Relaxed point defects in TaSnIr (F-43m)

Each is one defect in a periodic cell, named by the atoms that it adds and removes. Nearby atoms may have rearranged, and its site needn't be the most stable one. Unless it was free, the lattice is the bulk crystal's, which may come from another functional.

One interstitial Ir atom (Ir37Sn36Ta36, charge +3), relaxed in r2SCAN+rVV10:
109
Lattice="0 -6.1759 12.3518 12.3518 0 6.1759 -6.1759 12.3518 0" pbc="T T T"
Ir -1.542 4.636 1.545
Ir 1.537 1.549 1.56
Sn -0.008 0.005 3.093
Ta 3.094 -0.002 3.087
Sn 6.174 0.001 3.087
Ta 0.008 3.096 3.08
Sn 3.1 3.091 3.08
Ta -3.089 6.179 3.085
Sn -0.001 6.188 3.083
Sn -3.08 9.257 3.088
Ta 0.001 9.265 3.088
Ir 1.553 -1.554 4.625
Ir 4.628 1.546 4.636
Ir 1.576 4.666 4.6
Ir -1.542 7.716 4.641
Ir 4.642 7.73 4.623
Ir 1.543 10.811 4.63
Ir -1.545 1.547 4.692
Ta 0.05 -0.052 6.128
Sn 0.077 3.167 6.1
Sn 3.086 0.008 6.179
Ta 6.177 -0.001 6.174
Sn 9.261 0.001 6.169
Ta 12.337 0.012 6.193
Ta 3.102 3.095 6.167
Sn 6.175 3.08 6.183
Ta 9.263 3.083 6.182
Sn -3.086 6.177 6.183
Ta 0.009 6.189 6.168
Sn 3.099 6.188 6.173
Ta 6.174 6.176 6.179
Ta -3.083 9.258 6.175
Sn -0.002 9.272 6.174
Ta 3.087 9.265 6.174
Sn 6.164 9.267 6.187
Ir 4.621 -1.537 7.717
Ir -1.543 1.544 7.72
Ir 1.486 1.546 7.72
Ir 7.729 1.544 7.727
Ir -1.545 4.578 7.72
Ir 4.626 4.627 7.719
Ir -4.633 7.72 7.725
Ir 1.536 7.712 7.712
Ir 7.726 7.723 7.715
Ir 4.624 10.818 7.73
Ta -0.011 9.248 9.25
Ta 0.007 -3.102 9.273
Sn 3.093 -3.093 9.263
Sn 0.076 -0.077 9.341
Ta 3.1 -0.008 9.27
Sn 6.17 0 9.252
Ta 9.256 -0.008 9.253
Ta 0.052 3.139 9.314
Sn 3.089 3.08 9.259
Ta 6.174 3.089 9.26
Sn 9.271 3.085 9.264
Sn -3.166 3.165 9.341
Ta -3.096 6.185 9.272
Sn -0.004 6.172 9.258
Ta 3.092 6.177 9.264
Sn 6.167 6.183 9.257
Sn 3.084 9.252 9.253
Ta 6.176 9.26 9.262
Ir -1.545 1.545 10.749
Ir 1.575 -1.572 10.839
Ir 7.688 -1.575 10.777
Ir 4.634 1.542 10.806
Ir 1.555 4.639 10.817
Ir 7.71 4.643 10.799
Ir -4.664 4.666 10.84
Ir -1.548 7.705 10.801
Ir 4.63 7.727 10.814
Sn 6.168 -3.101 12.349
Ta 9.257 -3.103 12.346
Sn 9.19 -0.08 12.276
Ta 6.169 -0.009 12.343
Ta 9.214 3.139 12.303
Sn -0.002 -3.093 12.358
Ta 3.102 -3.102 12.366
Sn 12.347 -3.09 12.359
Sn -3.082 0.005 12.352
Ta 0.008 -0.006 12.364
Sn 3.093 0.002 12.358
Ta -3.096 3.096 12.365
Sn -0.009 3.083 12.35
Ta 3.095 3.087 12.357
Sn 6.175 3.08 12.356
Sn -3.092 6.183 12.365
Ta 0.003 6.175 12.359
Sn 3.093 6.175 12.359
Ta 6.172 6.178 12.352
Ir 7.724 -4.627 13.895
Ir 4.648 -1.536 13.892
Ir 10.811 -1.49 13.899
Ir 1.539 1.549 13.885
Ir 7.779 1.545 13.894
Ir -1.544 4.629 13.892
Ir 4.638 4.624 13.898
Ta 6.176 -3.095 15.442
Sn 9.267 -3.088 15.434
Ta 3.105 0.015 15.427
Sn 6.18 0.007 15.435
Sn 3.08 3.09 15.438
Ta 6.165 3.095 15.447
Ta 3.087 6.175 15.441
Sn 6.163 6.181 15.44
Ta 9.215 -0.052 15.49
Ir 10.805 -4.62 16.979
Ir 7.712 -1.553 16.994

One interstitial Ta atom (Ir36Sn36Ta37, charge +4, atomic moments summing to 0.8 μB), relaxed in r2SCAN+rVV10:
109
Lattice="0 -6.1759 12.3518 12.3518 0 6.1759 -6.1759 12.3518 0" pbc="T T T"
Sn -3.088 6.173 0.024
Ir 1.54 1.551 1.549
Ir -1.534 4.633 1.548
Sn -0.002 0.001 3.073
Ta 3.098 0.005 3.083
Sn 6.175 -0.001 3.088
Ta 0.003 3.083 3.065
Sn 3.095 3.089 3.081
Ta -3.085 6.182 3.091
Sn -0.007 6.185 3.095
Sn -3.081 9.259 3.098
Ta 0.002 9.268 3.095
Ir 1.553 -1.548 4.628
Ir 4.635 1.554 4.633
Ir 1.571 4.66 4.609
Ir -1.54 7.723 4.646
Ir 4.633 7.726 4.628
Ir 1.543 10.811 4.631
Ir -1.543 1.543 4.675
Ta 0.066 -0.068 6.11
Sn 0.076 3.17 6.092
Sn 3.113 0.004 6.173
Ta 6.187 0 6.173
Sn 9.267 -0.001 6.166
Ta 12.348 0 6.178
Ta 3.118 3.083 6.18
Sn 6.186 3.081 6.181
Ta 9.272 3.078 6.18
Sn -3.092 6.197 6.18
Ta -0.002 6.206 6.184
Sn 3.094 6.183 6.182
Ta 6.171 6.179 6.183
Ta -3.078 9.264 6.184
Sn 0.002 9.278 6.178
Ta 3.086 9.265 6.174
Sn 6.167 9.261 6.182
Ir 4.631 -1.533 7.722
Ir 1.507 1.534 7.71
Ir 7.734 1.544 7.721
Ta -1.519 1.569 7.744
Ir -1.553 4.6 7.715
Ir 4.633 4.624 7.714
Ir -4.633 7.723 7.732
Ir 1.537 7.718 7.714
Ir 7.725 7.728 7.722
Ir 4.627 10.813 7.723
Ta 9.264 -0.007 9.244
Ta -0.002 -3.113 9.264
Sn 3.093 -3.081 9.26
Sn 0.076 -0.086 9.342
Ta 3.116 0.004 9.259
Sn 6.182 0.005 9.254
Sn 3.094 3.085 9.262
Ta 6.177 3.085 9.258
Sn 9.27 3.086 9.252
Sn -3.176 3.166 9.341
Ta 0.064 3.157 9.33
Ta -3.083 6.202 9.264
Sn -0.004 6.187 9.263
Ta 3.093 6.18 9.265
Sn 6.168 6.183 9.257
Ta -0.004 9.258 9.257
Sn 3.088 9.255 9.254
Ta 6.172 9.26 9.261
Ir 1.569 -1.564 10.834
Ir 7.693 -1.572 10.78
Ir -1.556 1.533 10.771
Ir 4.634 1.538 10.804
Ir 7.71 4.645 10.799
Ir -4.656 4.658 10.836
Ir 1.565 4.654 10.831
Ir -1.552 7.717 10.801
Ir 4.631 7.725 10.811
Sn -0.004 -3.094 12.349
Ta 9.258 -3.11 12.347
Sn 9.19 -0.08 12.277
Ta 6.159 -0.007 12.347
Ta 9.199 3.152 12.289
Ta 3.092 -3.092 12.356
Sn 6.166 -3.096 12.35
Ta -0.003 0.003 12.38
Sn 3.087 0.008 12.358
Ta -3.083 3.083 12.381
Sn -0.008 3.086 12.36
Ta 3.089 3.088 12.36
Sn 6.16 3.082 12.352
Sn -3.085 6.182 12.36
Ta -0.001 6.18 12.36
Sn 3.097 6.18 12.366
Ta 6.169 6.176 12.356
Sn 6.174 9.248 12.356
Ir 7.718 -4.627 13.895
Ir 4.637 -1.538 13.889
Ir 10.808 -1.505 13.895
Ir 1.533 1.543 13.893
Ir 7.761 1.541 13.894
Ir -1.551 4.628 13.897
Ir 4.633 4.622 13.902
Ta 6.173 -3.094 15.434
Sn 9.266 -3.106 15.434
Ta 3.089 0.004 15.437
Sn 6.159 0 15.437
Sn 3.074 3.085 15.44
Ta 6.147 3.08 15.439
Ta 3.084 6.17 15.442
Sn 6.168 6.17 15.434
Ta 9.198 -0.069 15.503
Ir 10.813 -4.629 16.977
Ir 7.716 -1.55 16.992

One interstitial Ir atom (Ir37Sn36Ta36, charge +4, atomic moments summing to 0.7 μB), relaxed in r2SCAN+rVV10:
109
Lattice="0 -6.1759 12.3518 12.3518 0 6.1759 -6.1759 12.3518 0" pbc="T T T"
Ir -1.543 4.637 1.547
Ir 1.538 1.552 1.558
Sn -0.005 0.007 3.09
Ta 3.096 -0.002 3.085
Ta 0.007 3.096 3.08
Sn 3.099 3.093 3.081
Ta -3.089 6.179 3.086
Sn -0.004 6.189 3.086
Sn -3.078 9.258 3.087
Ta 0.003 9.266 3.088
Ir 1.555 -1.554 4.623
Ir 4.628 1.546 4.636
Ir 1.574 4.667 4.603
Ir -1.542 7.716 4.642
Ir 4.642 7.729 4.624
Ir 1.545 10.81 4.63
Ir -1.545 1.546 4.692
Ta 0.054 -0.055 6.122
Sn 0.075 3.168 6.101
Sn 3.088 0.01 6.177
Ta 6.18 -0.002 6.172
Sn 9.263 0.003 6.166
Ta 12.34 0.011 6.191
Ta 3.1 3.096 6.167
Sn 6.174 3.079 6.183
Ta 9.262 3.083 6.182
Sn -3.085 6.177 6.184
Ta 0.008 6.19 6.17
Sn 3.099 6.188 6.176
Ta 6.172 6.174 6.181
Ta -3.081 9.256 6.175
Sn 0 9.273 6.174
Ta 3.088 9.264 6.174
Sn 6.165 9.268 6.186
Ir 4.624 -1.536 7.718
Ir -1.543 1.535 7.721
Ir 1.485 1.545 7.72
Ir 7.731 1.543 7.725
Ir -1.545 4.576 7.721
Ir 4.625 4.625 7.72
Ir -4.634 7.719 7.725
Ir 1.536 7.713 7.714
Ir 7.725 7.722 7.716
Ir 4.627 10.818 7.729
Ta 9.261 -0.007 9.249
Ta 0.004 -3.11 9.269
Sn 3.092 -3.09 9.259
Sn 0.073 -0.07 9.34
Ta 3.104 -0.005 9.267
Sn 6.174 0.005 9.253
Ta 0.052 3.14 9.315
Sn 3.089 3.079 9.26
Ta 6.173 3.087 9.26
Sn 9.271 3.086 9.263
Sn -3.165 3.166 9.341
Ta -3.094 6.185 9.272
Sn -0.005 6.173 9.258
Ta 3.092 6.175 9.265
Sn 6.167 6.183 9.257
Ta -0.009 9.251 9.251
Sn 3.088 9.254 9.252
Ta 6.179 9.259 9.262
Ir -1.546 1.544 10.749
Ir 1.57 -1.571 10.836
Ir 7.692 -1.574 10.78
Ir 4.633 1.539 10.806
Ir 1.553 4.637 10.816
Ir 7.711 4.641 10.801
Ir -4.661 4.666 10.839
Ir -1.548 7.709 10.8
Ir 4.63 7.726 10.815
Ta 9.259 -3.112 12.348
Sn 9.192 -0.075 12.277
Ta 6.164 -0.007 12.345
Ta 9.214 3.141 12.303
Sn -0.006 -3.091 12.357
Ta 3.097 -3.098 12.363
Sn 6.167 -3.099 12.351
Sn 12.35 -3.09 12.358
Sn -3.084 0.005 12.353
Ta 0.002 -0.004 12.37
Sn 3.089 0.007 12.357
Ta -3.096 3.094 12.366
Sn -0.009 3.084 12.351
Ta 3.094 3.086 12.357
Sn 6.173 3.08 12.355
Sn -3.089 6.186 12.364
Ta 0.003 6.174 12.357
Sn 3.094 6.172 12.359
Ta 6.172 6.176 12.353
Ir 7.724 -4.628 13.894
Ir 4.644 -1.535 13.891
Ir 10.811 -1.492 13.899
Ir 1.536 1.548 13.886
Ir 7.779 1.544 13.894
Ir -1.543 4.629 13.89
Ir 4.639 4.622 13.897
Sn 6.176 -6.176 15.438
Ta 6.174 -3.097 15.441
Sn 9.266 -3.089 15.434
Ta 3.101 0.015 15.43
Sn 6.177 0.008 15.436
Sn 3.08 3.09 15.438
Ta 6.166 3.095 15.447
Ta 3.088 6.172 15.439
Sn 6.165 6.177 15.439
Ta 9.208 -0.055 15.494
Ir 10.807 -4.622 16.978
Ir 7.71 -1.554 16.994

One interstitial Ta atom (Ir36Sn36Ta37, charge +3, atomic moments summing to 1.5 μB), relaxed in r2SCAN+rVV10:
109
Lattice="0 -6.1759 12.3518 12.3518 0 6.1759 -6.1759 12.3518 0" pbc="T T T"
Sn -3.087 6.173 0.007
Ir 1.542 1.548 1.55
Ir -1.538 4.634 1.546
Sn -0.002 0 3.076
Ta 3.097 0 3.083
Ta 0.006 3.088 3.072
Sn 3.097 3.089 3.079
Ta -3.087 6.18 3.086
Sn -0.003 6.185 3.088
Sn -3.08 9.256 3.093
Ta 0.002 9.266 3.092
Sn 0 12.35 3.088
Ir 1.555 -1.555 4.624
Ir 4.629 1.546 4.631
Ir 1.574 4.662 4.602
Ir -1.54 7.72 4.64
Ir 4.636 7.727 4.623
Ir 1.543 10.81 4.63
Ir -1.538 1.541 4.67
Ta 0.065 -0.072 6.116
Sn 0.078 3.166 6.097
Sn 3.106 0.002 6.175
Ta 6.183 -0.003 6.173
Sn 9.265 -0.001 6.166
Ta 12.347 0.002 6.179
Ta 3.106 3.088 6.17
Sn 6.172 3.071 6.187
Ta 9.264 3.079 6.181
Sn -3.088 6.191 6.177
Ta 0.007 6.196 6.173
Sn 3.096 6.184 6.174
Ta 6.172 6.172 6.179
Ta -3.077 9.259 6.181
Sn 0.002 9.273 6.175
Ta 3.088 9.264 6.171
Sn 6.168 9.259 6.181
Ir 4.63 -1.538 7.72
Ta -1.559 1.548 7.745
Ir 1.509 1.535 7.711
Ir 7.73 1.54 7.724
Ir -1.542 4.609 7.716
Ir 4.627 4.626 7.716
Ir -4.629 7.72 7.729
Ir 1.541 7.719 7.712
Ir 7.727 7.727 7.717
Ir 4.627 10.812 7.721
Ta 9.265 -0.004 9.244
Ta 0.001 -3.112 9.266
Sn 3.093 -3.084 9.262
Sn 0.08 -0.086 9.337
Ta 3.109 -0.001 9.263
Sn 6.176 0.003 9.255
Sn 3.09 3.083 9.26
Ta 6.173 3.088 9.258
Sn 9.269 3.085 9.258
Sn -3.171 3.174 9.34
Ta 0.06 3.156 9.319
Ta -3.082 6.199 9.263
Sn -0.001 6.189 9.26
Ta 3.092 6.179 9.262
Sn 6.165 6.185 9.251
Ta -0.004 9.257 9.256
Sn 3.088 9.257 9.253
Ta 6.173 9.257 9.257
Ir 1.57 -1.568 10.837
Ir 7.691 -1.572 10.779
Ir -1.541 1.544 10.777
Ir 4.631 1.539 10.805
Ir -4.658 4.658 10.836
Ir 1.562 4.654 10.828
Ir 7.701 4.653 10.79
Ir -1.549 7.716 10.802
Ir 4.63 7.724 10.809
Ta 9.262 -3.112 12.349
Sn 9.192 -0.086 12.272
Ta 6.158 -0.002 12.349
Sn 6.161 3.085 12.348
Ta 9.205 3.157 12.293
Sn -0.005 -3.095 12.353
Ta 3.096 -3.095 12.359
Sn 6.169 -3.096 12.352
Ta -0.001 0.001 12.374
Sn 3.087 0.004 12.356
Ta -3.08 3.08 12.377
Sn -0.004 3.088 12.361
Ta 3.089 3.088 12.357
Sn -3.085 6.18 12.359
Ta 0.001 6.18 12.36
Sn 3.096 6.179 12.363
Ta 6.17 6.176 12.351
Sn 6.178 9.241 12.352
Ir 7.721 -4.63 13.896
Ir 4.64 -1.537 13.889
Ir 10.819 -1.52 13.886
Ir 1.537 1.546 13.89
Ir 7.751 1.547 13.887
Ir -1.549 4.628 13.897
Ir 4.632 4.624 13.899
Ta 6.173 -3.096 15.441
Sn 9.266 -3.097 15.434
Ta 3.096 0.008 15.431
Sn 6.171 0 15.437
Sn 3.075 3.088 15.438
Ta 6.149 3.08 15.435
Ta 3.086 6.172 15.442
Sn 6.168 6.172 15.434
Ta 9.205 -0.071 15.496
Ir 10.81 -4.628 16.977
Ir 7.698 -1.568 17.007

One Ta vacancy (Ir36Sn36Ta35, charge -5), relaxed in r2SCAN+rVV10:
107
Lattice="0 -6.1759 12.3518 12.3518 0 6.1759 -6.1759 12.3518 0" pbc="T T T"
Ir -1.523 4.638 1.525
Ir 1.674 1.677 1.672
Sn 0.006 -0.005 2.899
Ta 3.087 0.02 3.083
Sn 6.168 0.006 3.093
Ta 0.027 3.086 3.076
Ta -3.084 6.176 3.072
Sn 0.003 6.176 3.087
Ta 3.101 6.212 3.106
Sn -3.1 9.274 3.076
Ta -0.002 9.28 3.091
Sn 3.15 3.16 3.153
Ir 1.533 -1.531 4.631
Ir -1.519 1.529 4.613
Ir -1.548 7.726 4.628
Ir 4.662 1.57 4.659
Ir 1.562 4.668 4.658
Ir 4.648 7.74 4.655
Ir 1.539 10.828 4.652
Ta 0.009 -0.005 6.129
Ta -3.07 3.075 6.138
Sn 3.105 -0.001 6.163
Ta 6.209 0.001 6.18
Sn 9.445 0.002 6.175
Sn 0.021 3.075 6.151
Ta 3.106 3.098 6.192
Sn 6.2 3.118 6.186
Ta 9.276 3.089 6.154
Sn -3.09 6.172 6.175
Ta -0.002 6.178 6.172
Sn 3.1 6.2 6.198
Ta 6.18 6.22 6.184
Ta -3.105 9.26 6.174
Sn -0.001 9.265 6.179
Ta 3.09 9.274 6.202
Sn 6.179 9.449 6.182
Ir 4.621 -1.554 7.728
Ir 1.563 1.543 7.712
Ir 7.723 1.533 7.704
Ir -1.519 4.613 7.684
Ir 4.635 4.639 7.739
Ir -4.651 7.701 7.715
Ir 1.508 7.694 7.739
Ir 7.708 7.72 7.709
Ir 4.501 10.677 7.851
Sn 0.01 -0.024 9.233
Ta 9.269 -0.022 9.249
Sn -3.024 3.025 9.192
Sn 9.283 3.079 9.24
Ta -0.021 -3.1 9.263
Sn 3.064 -3.107 9.272
Ta 3.084 -0.017 9.267
Sn 6.175 -0.002 9.256
Ta 0.016 3.07 9.252
Sn 3.093 3.081 9.269
Ta 6.193 3.083 9.259
Ta -3.1 6.149 9.264
Sn -0.026 6.153 9.276
Ta 3.077 6.158 9.281
Sn 6.177 6.187 9.281
Ta -0.038 9.245 9.275
Sn 3.016 9.197 9.325
Ta 6.155 9.267 9.262
Ir -4.503 4.5 10.677
Ir 7.68 -1.556 10.821
Ir 1.53 -1.544 10.818
Ir -1.516 1.515 10.783
Ir 4.63 1.547 10.806
Ir 1.536 4.614 10.811
Ir 7.731 4.624 10.797
Ir -1.563 7.697 10.824
Ir 4.608 7.692 10.838
Sn 0 -3.268 12.348
Ta 9.245 -3.094 12.349
Sn -3.083 0.006 12.345
Ta 0.006 -0.035 12.35
Ta 6.17 0.005 12.346
Sn 9.263 -0.005 12.31
Ta -3.093 3.088 12.33
Sn 6.169 9.257 12.344
Ta 3.074 -3.094 12.373
Sn 6.135 -3.089 12.355
Sn 3.081 -0.001 12.353
Sn -0.013 3.07 12.353
Ta 3.092 3.091 12.367
Sn 6.176 3.095 12.351
Sn -3.278 6.168 12.355
Ta -0.047 6.167 12.356
Sn 3.056 6.165 12.375
Ta 6.174 6.169 12.384
Ir 7.682 -4.617 13.882
Ir 4.647 -1.502 13.907
Ir 10.795 -1.529 13.857
Ir 7.733 1.531 13.854
Ir 1.553 1.555 13.907
Ir -1.545 4.644 13.883
Ir 4.643 4.648 13.898
Ta 6.174 -3.07 15.445
Sn 9.201 -3.025 15.376
Sn 6.18 0.04 15.439
Ta 9.27 0.001 15.419
Ta 6.197 3.101 15.444
Sn 3.095 3.112 15.458
Ta 3.088 6.196 15.451
Sn 6.173 6.175 15.62
Ir 10.68 -4.501 16.855
Ir 7.707 -1.505 16.97

One Ta vacancy (Ir36Sn36Ta35, charge -4, atomic moments summing to 0.7 μB), loosely relaxed in r2SCAN+rVV10:
107
Lattice="0 -6.1759 12.3518 12.3518 0 6.1759 -6.1759 12.3518 0" pbc="T T T"
Ir -1.525 4.634 1.53
Ir 1.638 1.624 1.619
Sn 0.003 -0.01 2.945
Ta 3.091 -0.004 3.085
Sn 6.176 0.004 3.092
Ta 0.013 3.078 3.07
Sn 3.127 3.13 3.123
Ta -3.084 6.172 3.075
Sn 0.005 6.173 3.085
Ta 3.101 6.205 3.102
Sn -3.094 9.262 3.082
Ta 0.009 9.275 3.097
Ir 1.541 -1.536 4.631
Ir -1.523 1.535 4.614
Ir 4.648 1.562 4.643
Ir 1.562 4.651 4.641
Ir -1.542 7.721 4.629
Ir 4.649 7.74 4.653
Ir 1.546 10.83 4.655
Ta 0.009 -0.005 6.136
Ta -3.074 3.079 6.146
Sn 3.103 -0.002 6.166
Ta 6.209 0.002 6.177
Sn 9.447 0.004 6.177
Sn 0.017 3.077 6.154
Ta 3.102 3.092 6.183
Sn 6.19 3.111 6.18
Ta 9.269 3.087 6.153
Sn -3.088 6.171 6.173
Ta 0.004 6.174 6.169
Sn 3.097 6.194 6.188
Ta 6.18 6.216 6.183
Ta -3.097 9.257 6.174
Sn 0.004 9.264 6.178
Ta 3.096 9.279 6.207
Sn 6.182 9.438 6.186
Ir 4.626 -1.551 7.724
Ir 1.561 1.544 7.712
Ir 7.72 1.534 7.702
Ir -1.522 4.617 7.69
Ir 4.632 4.636 7.732
Ir -4.644 7.704 7.715
Ir 1.515 7.696 7.735
Ir 7.712 7.717 7.712
Ir 4.512 10.685 7.854
Sn 0.008 -0.018 9.238
Ta 9.263 -0.019 9.25
Sn -3.03 3.04 9.208
Sn 9.274 3.078 9.241
Ta -0.016 -3.097 9.259
Sn 3.07 -3.1 9.262
Ta 3.088 -0.011 9.264
Sn 6.175 0 9.257
Ta 0.016 3.073 9.255
Sn 3.094 3.082 9.269
Ta 6.19 3.083 9.258
Ta -3.092 6.161 9.26
Sn -0.016 6.155 9.273
Ta 3.082 6.158 9.278
Sn 6.176 6.182 9.278
Sn 3.023 9.201 9.325
Ta -0.027 9.251 9.269
Ta 6.161 9.262 9.264
Ir -4.502 4.528 10.707
Ir 7.684 -1.552 10.82
Ir 1.537 -1.542 10.813
Ir -1.521 1.521 10.79
Ir 4.633 1.548 10.808
Ir 1.542 4.616 10.812
Ir 7.73 4.624 10.799
Ir -1.555 7.706 10.813
Ir 4.613 7.693 10.836
Sn -0.002 -3.226 12.342
Ta 3.079 -3.092 12.349
Ta 9.249 -3.092 12.35
Sn -3.084 0 12.345
Ta 6.171 0.005 12.35
Sn 9.261 0 12.318
Ta -3.086 3.081 12.344
Sn 6.171 9.259 12.346
Sn 6.144 -3.088 12.353
Ta 0.008 -0.029 12.35
Sn 3.082 0.002 12.351
Sn -0.005 3.07 12.354
Ta 3.097 3.093 12.37
Sn 6.177 3.095 12.356
Sn -3.193 6.167 12.355
Ta -0.029 6.167 12.355
Sn 3.067 6.165 12.376
Ta 6.177 6.171 12.384
Ir 7.687 -4.62 13.882
Ir 4.635 -1.518 13.902
Ir 10.797 -1.526 13.86
Ir 7.732 1.538 13.866
Ir 1.555 1.553 13.908
Ir -1.539 4.634 13.893
Ir 4.649 4.648 13.906
Ta 6.17 -3.075 15.441
Sn 9.203 -3.024 15.378
Sn 6.175 0.035 15.436
Ta 9.267 0.005 15.425
Sn 3.097 3.111 15.459
Ta 6.201 3.111 15.457
Ta 3.093 6.204 15.457
Sn 6.177 6.18 15.613
Ir 10.689 -4.496 16.861
Ir 7.702 -1.509 16.969

Sn in place of one Ta atom (Ir36Sn37Ta35, charge -2, atomic moments summing to 0.8 μB), relaxed in r2SCAN+rVV10:
108
Lattice="0 -6.1759 12.3518 12.3518 0 6.1759 -6.1759 12.3518 0" pbc="T T T"
Sn 0.002 0.002 0.003
Ir -1.543 4.646 1.549
Ir 1.616 1.616 1.615
Sn 0.001 0 3.093
Ta 3.089 0.007 3.09
Sn 6.175 0.008 3.091
Ta 0.01 3.09 3.09
Sn 3.119 3.125 3.121
Ta -3.083 6.177 3.087
Sn 0.005 6.18 3.091
Ta 3.093 6.189 3.096
Sn -3.089 9.269 3.088
Ta 0.001 9.27 3.092
Ir 1.548 -1.543 4.646
Ir -1.539 1.549 4.641
Ir 4.641 1.557 4.644
Ir 1.551 4.648 4.646
Ir -1.542 7.724 4.635
Ir 4.628 7.719 4.631
Ir 1.533 10.812 4.635
Ta 0.005 0.001 6.181
Sn 3.092 0.004 6.177
Ta 6.171 0.002 6.181
Sn 9.258 0.004 6.179
Ta -3.083 3.088 6.168
Sn 0.009 3.088 6.173
Ta 3.094 3.092 6.186
Sn 6.182 3.096 6.181
Ta 9.268 3.09 6.175
Sn -3.085 6.174 6.177
Ta 0.001 6.178 6.177
Sn 3.093 6.185 6.186
Ta 6.179 6.175 6.182
Ta -3.089 9.264 6.178
Sn -0.001 9.265 6.181
Ta 3.088 9.268 6.185
Sn 6.177 9.258 6.18
Ir 4.629 -1.543 7.726
Ir 1.551 1.548 7.724
Ir 7.712 1.55 7.727
Ir -1.532 4.628 7.711
Ir 4.634 4.634 7.728
Ir -4.628 7.724 7.71
Ir 1.534 7.713 7.729
Ir 7.725 7.713 7.727
Ir 4.561 10.742 7.79
Sn -3.056 3.06 9.234
Ta 0.001 -3.089 9.266
Sn 3.084 -3.091 9.268
Ta 6.167 -3.09 9.268
Sn 0.003 -0.002 9.26
Ta 3.09 -0.001 9.269
Sn 6.175 0 9.266
Ta 9.265 -0.003 9.264
Ta 0.009 3.087 9.265
Sn 3.091 3.089 9.269
Ta 6.181 3.088 9.267
Sn 9.27 3.087 9.261
Ta -3.088 6.171 9.264
Sn -0.006 6.17 9.268
Ta 3.087 6.171 9.27
Sn 6.175 6.179 9.269
Sn 3.057 9.235 9.296
Ta 6.175 9.265 9.267
Ir -4.562 4.565 10.739
Ir 1.549 -1.53 10.806
Ir 7.708 -1.545 10.816
Ir -1.532 1.541 10.803
Ir 4.634 1.547 10.811
Ir 1.547 4.631 10.81
Ir 7.724 4.632 10.806
Ir -1.537 7.722 10.81
Ir 4.626 7.713 10.818
Sn -3.085 0.004 12.349
Sn 9.263 0 12.343
Ta 6.18 6.176 12.349
Sn 0.001 -3.077 12.353
Ta 3.088 -3.087 12.36
Sn 6.166 -3.083 12.356
Ta 9.262 -3.086 12.354
Sn 12.346 -3.087 12.352
Ta 0.006 0.008 12.357
Sn 3.087 0.004 12.356
Ta 6.175 0.004 12.353
Ta -3.086 3.088 12.351
Sn -0.001 3.09 12.353
Ta 3.092 3.09 12.358
Sn 6.179 3.09 12.353
Sn -3.085 6.175 12.353
Ta 0.004 6.176 12.355
Sn 3.082 6.176 12.36
Ir 7.711 -4.622 13.892
Ir 4.64 -1.526 13.902
Ir 10.805 -1.533 13.888
Ir 7.726 1.541 13.885
Ir 1.548 1.555 13.901
Ir -1.533 4.635 13.9
Ir 4.631 4.633 13.888
Ta 6.178 -3.082 15.443
Sn 9.237 -3.055 15.413
Sn 6.18 0.013 15.441
Ta 9.268 0.003 15.439
Sn 3.089 3.099 15.446
Ta 6.182 3.093 15.442
Ta 3.089 6.185 15.445
Sn 6.176 6.179 15.435
Ir 10.74 -4.561 16.918
Ir 7.715 -1.53 16.983
